Relaxed structures: Cu(001) on SnO(001) (litharge structure)

The metal film is strained to fit the substrate, and the learned potential PET-MAD placed it. DFT then relaxed the substrate's upper half and the film's two nearest planes, with the rest of the film rigid.

The substrate's slab alone (16 O and 16 Sn atoms), relaxed in r2SCAN+rVV10:
32
Lattice="7.5857 0 0 0 7.5857 0 0 0 26.1462" pbc="T T F"
Sn 0 1.896 5.5
Sn 3.793 1.896 5.5
Sn 0 5.689 5.5
Sn 3.793 5.689 5.5
O 0 0 6.658
O 3.793 0 6.658
O 1.896 1.896 6.658
O 5.689 1.896 6.658
O 0 3.792 6.658
O 3.793 3.792 6.658
O 1.896 5.689 6.658
O 5.689 5.689 6.658
Sn 1.896 0 7.811
Sn 5.689 0 7.811
Sn 1.896 3.793 7.811
Sn 5.689 3.793 7.811
Sn 0 1.896 10.278
Sn 3.793 1.896 10.278
Sn 0 5.689 10.278
Sn 3.793 5.689 10.278
O 0 0 11.431
O 3.792 0 11.431
O 1.896 1.896 11.431
O 5.689 1.896 11.431
O 0 3.792 11.431
O 3.792 3.792 11.431
O 1.896 5.689 11.431
O 5.689 5.689 11.431
Sn 1.896 0 12.589
Sn 5.689 0 12.589
Sn 1.896 3.792 12.589
Sn 5.689 3.792 12.589

The strained film alone (36 Cu atoms), relaxed in r2SCAN+rVV10:
36
Lattice="7.5857 0 0 0 7.5857 0 0 0 26.1462" pbc="T T F"
Cu 1.744 0.067 14.904
Cu 4.272 0.067 14.904
Cu 6.801 0.067 14.904
Cu 1.744 2.595 14.904
Cu 4.272 2.595 14.904
Cu 6.801 2.595 14.904
Cu 1.744 5.124 14.904
Cu 4.272 5.124 14.904
Cu 6.801 5.124 14.904
Cu 0.479 1.331 16.634
Cu 3.007 1.331 16.634
Cu 5.536 1.331 16.634
Cu 0.479 3.859 16.634
Cu 3.007 3.859 16.634
Cu 5.536 3.859 16.634
Cu 0.479 6.388 16.634
Cu 3.007 6.388 16.634
Cu 5.536 6.388 16.634
Cu 1.742 0.068 18.443
Cu 4.271 0.068 18.443
Cu 6.799 0.068 18.443
Cu 1.742 2.597 18.443
Cu 4.271 2.597 18.443
Cu 6.799 2.597 18.443
Cu 1.742 5.125 18.443
Cu 4.271 5.125 18.443
Cu 6.799 5.125 18.443
Cu 0.478 1.333 20.224
Cu 3.006 1.333 20.224
Cu 5.535 1.333 20.224
Cu 0.478 3.861 20.224
Cu 3.006 3.861 20.224
Cu 5.535 3.861 20.224
Cu 0.478 6.39 20.224
Cu 3.006 6.39 20.224
Cu 5.535 6.39 20.224
